Relaxed structures: CaNiAsN

In CaNiAsN, one Ca atom in 8 was replaced by Ti, Sr or Ba. All runs used one cell of 32 atoms, in which the atoms and the lattice relaxed.

CaNiAsN (P4/nmm), relaxed in r2SCAN+SOC:
{"group": "P4/nmm", "origin": 2, "cell": {"a": 3.691, "c": 8.662}, "sites": [["As", "2c", 0.25, 0.25, 0.8401], ["Ca", "2c", 0.25, 0.25, 0.3623], ["N", "2c", 0.25, 0.25, 0.6319], ["Ni", "2a", 0.25, 0.75, 0]]}

CaNiAsN (P4/nmm), relaxed in HSE06:
{"group": "P4/nmm", "origin": 2, "cell": {"a": 3.683, "c": 8.658}, "sites": [["As", "2c", 0.25, 0.25, 0.84], ["Ca", "2c", 0.25, 0.25, 0.3631], ["N", "2c", 0.25, 0.25, 0.6332], ["Ni", "2a", 0.25, 0.75, 0]]}

Ti substituting for Ca in CaNiAsN (P4/nmm), 1 in 8, relaxed in r2SCAN:
{"group": "I4mm", "cell": {"a": 7.388, "c": 17.034}, "sites": [["As", "2a", 0, 0, 0.4268], ["As", "2a", 0, 0, 0.9113], ["As", "4b", 0, 0.5, 0.4202], ["As", "8c", 0.2367, 0.2367, 0.0794], ["Ca", "2a", 0, 0, 0.6696], ["Ca", "4b", 0, 0.5, 0.1793], ["Ca", "8c", 0.2494, 0.2494, 0.8213], ["N", "2a", 0, 0, 0.3125], ["N", "2a", 0, 0, 0.804], ["N", "4b", 0, 0.5, 0.3144], ["N", "8c", 0.2089, 0.2089, 0.1854], ["Ni", "8d", 0, 0.2464, 0.9928], ["Ni", "8d", 0, 0.254, 0.5068], ["Ti", "2a", 0, 0, 0.2054]]}

Ti substituting for Ca in CaNiAsN (P4/nmm), 1 in 8, relaxed in PBEsol:
{"group": "I4mm", "cell": {"a": 7.335, "c": 17.01}, "sites": [["As", "2a", 0, 0, 0.4268], ["As", "2a", 0, 0, 0.9107], ["As", "4b", 0, 0.5, 0.4195], ["As", "8c", 0.236, 0.236, 0.0799], ["Ca", "2a", 0, 0, 0.6695], ["Ca", "4b", 0, 0.5, 0.1795], ["Ca", "8c", 0.2495, 0.2495, 0.821], ["N", "2a", 0, 0, 0.3132], ["N", "2a", 0, 0, 0.8031], ["N", "4b", 0, 0.5, 0.3134], ["N", "8c", 0.2084, 0.2084, 0.1862], ["Ni", "8d", 0, 0.2465, 0.9926], ["Ni", "8d", 0, 0.2541, 0.507], ["Ti", "2a", 0, 0, 0.2059]]}

Ti substituting for Ca in CaNiAsN (P4/nmm), 1 in 8, relaxed in HSE06:
{"group": "I4mm", "cell": {"a": 7.388, "c": 16.947}, "sites": [["As", "2a", 0, 0, 0.4271], ["As", "2a", 0, 0, 0.91], ["As", "4b", 0, 0.5, 0.4207], ["As", "8c", 0.2355, 0.2355, 0.0794], ["Ca", "2a", 0, 0, 0.6685], ["Ca", "4b", 0, 0.5, 0.1793], ["Ca", "8c", 0.2499, 0.2499, 0.8213], ["N", "2a", 0, 0, 0.3128], ["N", "2a", 0, 0, 0.8031], ["N", "4b", 0, 0.5, 0.3154], ["N", "8c", 0.2069, 0.2069, 0.185], ["Ni", "8d", 0, 0.2448, 0.992], ["Ni", "8d", 0, 0.2565, 0.5078], ["Ti", "2a", 0, 0, 0.206]]}

Sr substituting for Ca in CaNiAsN (P4/nmm), 1 in 8, relaxed in r2SCAN:
{"group": "I4mm", "cell": {"a": 7.423, "c": 17.349}, "sites": [["As", "2a", 0, 0, 0.4206], ["As", "2a", 0, 0, 0.9222], ["As", "4b", 0, 0.5, 0.42], ["As", "8c", 0.2466, 0.2466, 0.5796], ["Ca", "2a", 0, 0, 0.6827], ["Ca", "4b", 0, 0.5, 0.1811], ["Ca", "8c", 0.249, 0.249, 0.819], ["N", "2a", 0, 0, 0.3174], ["N", "2a", 0, 0, 0.8183], ["N", "4b", 0, 0.5, 0.3159], ["N", "8c", 0.2433, 0.2433, 0.6837], ["Ni", "8d", 0, 0.2504, 0.499], ["Ni", "8d", 0, 0.2511, 0.001], ["Sr", "2a", 0, 0, 0.1756]]}

Sr substituting for Ca in CaNiAsN (P4/nmm), 1 in 8, relaxed in PBEsol:
{"group": "I4mm", "cell": {"a": 7.374, "c": 17.291}, "sites": [["As", "2a", 0, 0, 0.42], ["As", "2a", 0, 0, 0.9218], ["As", "4b", 0, 0.5, 0.4197], ["As", "8c", 0.2467, 0.2467, 0.58], ["Ca", "2a", 0, 0, 0.683], ["Ca", "4b", 0, 0.5, 0.1813], ["Ca", "8c", 0.2491, 0.2491, 0.8188], ["N", "2a", 0, 0, 0.3163], ["N", "2a", 0, 0, 0.8174], ["N", "4b", 0, 0.5, 0.3151], ["N", "8c", 0.2433, 0.2433, 0.6846], ["Ni", "8d", 0, 0.2502, 0.499], ["Ni", "8d", 0, 0.2511, 0.0011], ["Sr", "2a", 0, 0, 0.1754]]}

Sr substituting for Ca in CaNiAsN (P4/nmm), 1 in 8, relaxed in HSE06:
{"group": "I4mm", "cell": {"a": 7.406, "c": 17.341}, "sites": [["As", "2a", 0, 0, 0.4205], ["As", "2a", 0, 0, 0.9222], ["As", "4b", 0, 0.5, 0.4199], ["As", "8c", 0.2466, 0.2466, 0.5797], ["Ca", "2a", 0, 0, 0.683], ["Ca", "4b", 0, 0.5, 0.1815], ["Ca", "8c", 0.2492, 0.2492, 0.8185], ["N", "2a", 0, 0, 0.3179], ["N", "2a", 0, 0, 0.819], ["N", "4b", 0, 0.5, 0.3165], ["N", "8c", 0.2434, 0.2434, 0.6831], ["Ni", "8d", 0, 0.2503, 0.499], ["Ni", "8d", 0, 0.251, 0.0011], ["Sr", "2a", 0, 0, 0.1757]]}

Ba substituting for Ca in CaNiAsN (P4/nmm), 1 in 8, relaxed in r2SCAN:
{"group": "I4mm", "cell": {"a": 7.48, "c": 17.38}, "sites": [["As", "2a", 0, 0, 0.4225], ["As", "2a", 0, 0, 0.9246], ["As", "4b", 0, 0.5, 0.4195], ["As", "8c", 0.2435, 0.2435, 0.579], ["Ba", "2a", 0, 0, 0.1736], ["Ca", "2a", 0, 0, 0.6841], ["Ca", "4b", 0, 0.5, 0.1807], ["Ca", "8c", 0.2475, 0.2475, 0.8192], ["N", "2a", 0, 0, 0.3201], ["N", "2a", 0, 0, 0.8206], ["N", "4b", 0, 0.5, 0.3153], ["N", "8c", 0.2363, 0.2363, 0.683], ["Ni", "8d", 0, 0.2516, 0.4982], ["Ni", "8d", 0, 0.2529, 0.0014]]}

Ba substituting for Ca in CaNiAsN (P4/nmm), 1 in 8, relaxed in PBEsol:
{"group": "I4mm", "cell": {"a": 7.429, "c": 17.313}, "sites": [["As", "2a", 0, 0, 0.4218], ["As", "2a", 0, 0, 0.9242], ["As", "4b", 0, 0.5, 0.4193], ["As", "8c", 0.2437, 0.2437, 0.5794], ["Ba", "2a", 0, 0, 0.1731], ["Ca", "2a", 0, 0, 0.6843], ["Ca", "4b", 0, 0.5, 0.1809], ["Ca", "8c", 0.2477, 0.2477, 0.8189], ["N", "2a", 0, 0, 0.3188], ["N", "2a", 0, 0, 0.8197], ["N", "4b", 0, 0.5, 0.3146], ["N", "8c", 0.2367, 0.2367, 0.684], ["Ni", "8d", 0, 0.2514, 0.4982], ["Ni", "8d", 0, 0.2528, 0.0016]]}

Ba substituting for Ca in CaNiAsN (P4/nmm), 1 in 8, relaxed in r2SCAN+SOC:
{"group": "I4mm", "cell": {"a": 7.48, "c": 17.381}, "sites": [["As", "2a", 0, 0, 0.4225], ["As", "2a", 0, 0, 0.9246], ["As", "4b", 0, 0.5, 0.4195], ["As", "8c", 0.2434, 0.2434, 0.579], ["Ba", "2a", 0, 0, 0.1736], ["Ca", "2a", 0, 0, 0.6841], ["Ca", "4b", 0, 0.5, 0.1807], ["Ca", "8c", 0.2475, 0.2475, 0.8192], ["N", "2a", 0, 0, 0.3201], ["N", "2a", 0, 0, 0.8207], ["N", "4b", 0, 0.5, 0.3153], ["N", "8c", 0.2362, 0.2362, 0.683], ["Ni", "8d", 0, 0.2516, 0.4982], ["Ni", "8d", 0, 0.253, 0.0015]]}

Ba substituting for Ca in CaNiAsN (P4/nmm), 1 in 8, relaxed in HSE06:
{"group": "I4mm", "cell": {"a": 7.458, "c": 17.379}, "sites": [["As", "2a", 0, 0, 0.4222], ["As", "2a", 0, 0, 0.9245], ["As", "4b", 0, 0.5, 0.4194], ["As", "8c", 0.2432, 0.2432, 0.5792], ["Ba", "2a", 0, 0, 0.1733], ["Ca", "2a", 0, 0, 0.6844], ["Ca", "4b", 0, 0.5, 0.1812], ["Ca", "8c", 0.2478, 0.2478, 0.8187], ["N", "2a", 0, 0, 0.3204], ["N", "2a", 0, 0, 0.8215], ["N", "4b", 0, 0.5, 0.316], ["N", "8c", 0.2366, 0.2366, 0.6825], ["Ni", "8d", 0, 0.2515, 0.4982], ["Ni", "8d", 0, 0.2526, 0.0015]]}
